Relaxed surfaces of SrAl2C2 (I4/mmm)

Miller indices refer to the conventional cell with roughly a = 3.6 Å, c = 11.0 Å. A slab's termination, or an adsorbate's site, needn't be the most stable one. Unless it was free, the lattice is the bulk crystal's, which may come from another functional.

A (001) slab (12 Al, 12 C and 6 Sr atoms), relaxed in r2SCAN:
30
Lattice="5.0781 0 0 0 5.0781 0 0 0 32.2838" pbc="T T F"
Sr 0 0 8.064
C 2.539 0 9.56
C 0 2.539 9.561
Al 1.29 1.289 10.509
Al 3.788 1.289 10.509
Al 1.29 3.789 10.509
Al 3.788 3.789 10.509
C 0 0 11.438
C 2.539 2.539 11.539
Sr 2.539 0 13.32
Sr 0 2.539 13.314
C 0 0 15.168
C 2.539 2.539 15.184
Al 1.27 1.27 16.142
Al 3.808 1.27 16.142
Al 1.27 3.809 16.142
Al 3.808 3.809 16.142
C 2.539 0 17.099
C 0 2.539 17.116
Sr 0 0 18.969
Sr 2.539 2.539 18.964
C 2.539 0 20.745
C 0 2.539 20.846
Al 1.29 1.25 21.775
Al 3.788 1.25 21.775
Al 1.29 3.828 21.775
Al 3.788 3.828 21.775
C 0 0 22.723
C 2.539 2.539 22.724
Sr 0 2.539 24.22

A (001) slab (6 Al, 6 C and 3 Sr atoms), relaxed in r2SCAN with the first 5 atoms held:
15
Lattice="3.5908 0 0 0 3.5908 0 0 0 30.4374" pbc="T T F"
Sr 1.795 1.795 13.328
C 0 0 15.174
Al 1.795 0 16.142
Al 0 1.795 16.142
C 1.795 1.795 17.109
Sr 0 0 7.698
C 1.795 1.795 9.418
Al 1.795 0 10.43
Al 0 1.795 10.43
C 0 0 11.354
Sr 0 0 19.076
C 1.795 1.795 20.75
Al 1.795 0 21.818
Al 0 1.795 21.818
C 0 0 22.543

A (105) slab (24 Al, 24 C and 12 Sr atoms), relaxed in r2SCAN:
60
Lattice="7.1815 0 0 -1.7954 10.5952 0 0 0 26.844" pbc="T T F"
Sr -0.003 0.614 7.766
Al 1.787 4.65 8.22
Al 5.397 4.648 8.242
C 5.463 2.649 8.404
C 1.724 2.65 8.4
C 3.587 5.201 8.847
Al 3.594 3.012 8.945
C 0.006 5.297 8.906
Al 0.004 3.202 9.195
Sr 1.723 7.536 9.641
Sr 5.331 7.367 9.814
Al 1.815 1.543 10.068
Al 5.367 1.538 10.073
C -0.033 10.042 10.165
C 3.623 10.042 10.169
C 0.002 2.03 10.925
C 3.589 2.033 10.89
Al 1.796 10.556 10.902
Al 5.385 10.578 10.999
Sr 1.929 4.522 11.486
Sr 5.43 4.312 11.658
Al -0.009 9.066 11.958
Al 3.592 9.057 11.964
C -0.006 7.026 12.123
C 3.592 7.006 12.124
C 1.794 9.568 12.754
C 5.382 9.565 12.803
Al 1.792 7.534 12.938
Al 5.383 7.539 12.977
Sr 1.813 1.584 13.352
Sr 5.369 1.352 13.493
Al 0.004 5.993 13.867
Al 3.594 5.998 13.906
C 0.004 3.966 14.041
C 3.592 3.964 14.09
C 1.795 6.526 14.72
C 5.393 6.506 14.721
Al 1.794 4.474 14.88
Al 5.395 4.466 14.886
Sr -0.044 9.22 15.186
Sr 3.457 9.01 15.358
Al 0.001 2.954 15.845
C -0.002 0.907 15.919
Al 3.591 2.976 15.942
C 3.592 0.903 15.954
C 1.763 3.49 16.675
C 5.419 3.489 16.679
Al 1.815 1.399 16.771
Al 5.367 1.394 16.776
Sr 0.055 6.165 17.03
Sr 3.663 5.996 17.203
Al 5.382 10.329 17.649
C 5.381 8.235 17.938
Al 1.792 10.52 17.899
C 1.799 8.331 17.997
C 1.719 0.287 18.44
C 5.457 0.286 18.444
Al -0.011 8.884 18.602
Al 3.599 8.882 18.624
Sr 0.003 2.322 19.078

A (103) slab (12 Al, 12 C and 6 Sr atoms), relaxed in r2SCAN:
30
Lattice="3.5908 0 0 -1.7954 7.79 0 0 0 29.6679" pbc="T T F"
Al 1.795 2.061 7.724
C 0 2.779 8.223
C 1.795 0.108 8.363
Sr 1.795 5.241 8.468
Al 0 0.754 8.885
Al 0 7.38 10.301
C 0 5.408 10.905
C 0 0.276 10.974
Sr 1.795 2.736 10.99
Al 1.795 6.117 11.588
Al 0 4.852 12.869
C 0 2.918 13.516
C 1.795 5.557 13.55
Sr 1.795 0.326 13.554
Al 1.795 3.621 14.187
Al 0 2.37 15.481
C 0 0.434 16.118
Sr 0 5.665 16.114
C 1.795 3.073 16.152
Al 1.795 1.139 16.798
Al 1.795 7.664 18.08
Sr 0 3.256 18.678
C 1.795 5.715 18.694
C 1.795 0.583 18.763
Al 0 6.401 19.367
Al 1.795 5.237 20.783
Sr 0 0.75 21.2
C 0 5.883 21.305
C 1.795 3.212 21.445
Al 0 3.93 21.944
